Relaxed point defects in Hf3Al3C5 (P63/mmc)

Each is one defect in a periodic cell, named by the atoms that it adds and removes. Nearby atoms may have rearranged, and its site needn't be the most stable one. Unless it was free, the lattice is the bulk crystal's, which may come from another functional.

Cl in place of one C atom (Al42C69ClHf42), relaxed in r2SCAN:
154
Lattice="-8.2964 -2.874 0 6.6371 -5.7479 0 0 0 27.3921" pbc="T T T"
Cl -1.659 -6.706 1.388
C 1.639 -6.706 1.351
C -6.629 -3.818 1.356
C -3.309 -3.85 1.351
C -0.016 -3.832 1.356
C 3.327 -3.846 1.356
C -1.649 -0.94 1.351
Hf -3.319 -1.916 2.544
Hf -4.962 -4.822 2.577
Hf 1.624 -4.788 2.577
Hf 0.019 -1.886 2.577
Hf 0.204 -7.784 2.696
Hf 4.772 -4.906 2.696
Hf -1.657 -4.554 2.696
C 3.321 -5.752 4.128
C -4.976 -2.87 4.128
C -1.664 -2.874 4.128
C 1.659 -2.874 4.107
C -3.33 -5.745 4.167
C 0.008 -5.739 4.167
C 0.004 -0.012 4.167
Al -1.659 -6.706 4.823
Al 1.699 -6.699 4.887
Al -6.618 -3.884 4.886
Al -3.344 -3.801 4.887
Al 0.036 -3.789 4.886
Al 3.263 -3.822 4.886
Al -1.674 -0.996 4.887
Al -1.658 -8.62 6.802
C -1.659 -6.706 6.85
Al -3.317 -5.75 6.802
Al -0.002 -5.748 6.802
C 1.662 -6.703 6.876
C -6.637 -3.833 6.877
C -3.323 -3.831 6.876
C 0.001 -3.831 6.877
C 3.317 -3.831 6.877
C -1.658 -0.962 6.876
Al 3.323 -5.747 7.042
Al -4.981 -2.871 7.042
Al -1.66 -2.878 7.042
Al 1.659 -2.874 7.069
Al -1.659 -6.706 8.864
Al 1.624 -6.684 8.894
Al -3.32 -3.873 8.894
Al -0.004 -3.878 8.897
Al -6.675 -3.806 8.897
Al 3.361 -3.812 8.897
Al -1.623 -0.939 8.894
C 3.321 -5.745 9.507
C -4.982 -2.873 9.507
C -1.658 -2.878 9.507
C 1.659 -2.874 9.501
C -1.662 -8.605 9.6
C -3.303 -5.754 9.6
C -0.013 -5.758 9.6
Hf -0.01 -7.657 11.131
Hf -4.979 -4.791 11.13
Hf -1.66 -4.802 11.131
Hf 1.658 -4.788 11.13
Hf 4.989 -4.785 11.131
Hf -3.319 -1.916 11.111
Hf 0.002 -1.916 11.13
C -1.659 -6.706 12.346
C 1.666 -6.706 12.33
C -6.639 -3.836 12.336
C -3.322 -3.826 12.33
C 0.004 -3.831 12.336
C 3.316 -3.829 12.336
C -1.663 -0.963 12.33
Hf -3.321 -5.749 13.697
Hf 0 -5.745 13.697
Hf 3.318 -5.75 13.695
Hf -4.976 -2.873 13.695
Hf -1.661 -2.873 13.695
Hf 1.659 -2.874 13.704
Hf 0.002 -0.001 13.697
C 0.006 -7.668 15.049
C -1.658 -4.783 15.049
C 4.971 -4.793 15.049
C -4.977 -4.79 15.061
C 1.659 -4.79 15.061
C -3.319 -1.916 15.059
C 0 -1.915 15.061
Hf -1.659 -6.706 16.26
Hf 1.648 -6.705 16.27
Hf -6.636 -3.824 16.28
Hf -3.313 -3.842 16.27
Hf -0.007 -3.835 16.28
Hf 3.325 -3.836 16.28
Hf -1.654 -0.949 16.27
C -1.661 -8.61 17.774
C -3.308 -5.753 17.774
C -0.009 -5.755 17.774
C 3.322 -5.736 17.873
C -4.99 -2.877 17.873
C -1.651 -2.883 17.873
C 1.659 -2.874 17.866
Al -0.041 -7.642 18.529
Al -4.939 -4.818 18.514
Al -1.658 -4.837 18.529
Al 1.616 -4.809 18.514
Al 5.018 -4.765 18.529
Al -3.319 -1.916 18.491
Al 0.005 -1.869 18.514
Al 3.321 -5.746 20.384
Al -4.981 -2.873 20.384
Al -1.658 -2.877 20.384
Al 1.659 -2.874 20.407
C -0.001 -7.665 20.532
C -4.978 -4.789 20.523
C -1.658 -4.79 20.532
C 1.66 -4.791 20.523
C 4.978 -4.789 20.532
C -3.319 -1.916 20.512
C -0.001 -1.916 20.523
Al -3.318 -5.747 20.671
Al 0.001 -5.749 20.671
Al -0.001 0 20.671
Al 0.034 -7.685 22.542
Al -5.013 -4.765 22.524
Al 1.698 -4.772 22.524
Al 4.942 -4.809 22.542
Al -1.658 -4.749 22.542
Al -0.004 -1.959 22.524
Al -3.319 -1.916 22.503
C -3.327 -5.739 23.174
C 0.012 -5.745 23.174
C -0.003 -0.012 23.174
C 3.315 -5.757 23.28
C -4.968 -2.873 23.28
C -1.665 -2.866 23.28
C 1.659 -2.874 23.271
Hf -1.659 -6.706 24.79
Hf 1.68 -6.713 24.768
Hf -6.624 -3.849 24.778
Hf -3.323 -3.81 24.768
Hf 0.008 -3.812 24.778
Hf 3.297 -3.835 24.778
Hf -1.676 -0.973 24.768
C -0.011 -7.648 26.017
C -4.985 -4.78 25.999
C -1.667 -4.808 26.017
C 1.671 -4.789 25.999
C 4.997 -4.788 26.017
C -3.319 -1.916 26.003
C -0.005 -1.927 25.999
Hf -3.448 -5.663 27.291
Hf 0.138 -5.678 27.291
Hf -0.009 -0.154 27.291
Hf 3.327 -5.743 27.377
Hf -4.986 -2.87 27.377
Hf -1.659 -2.884 27.377
Hf 1.659 -2.874 27.384
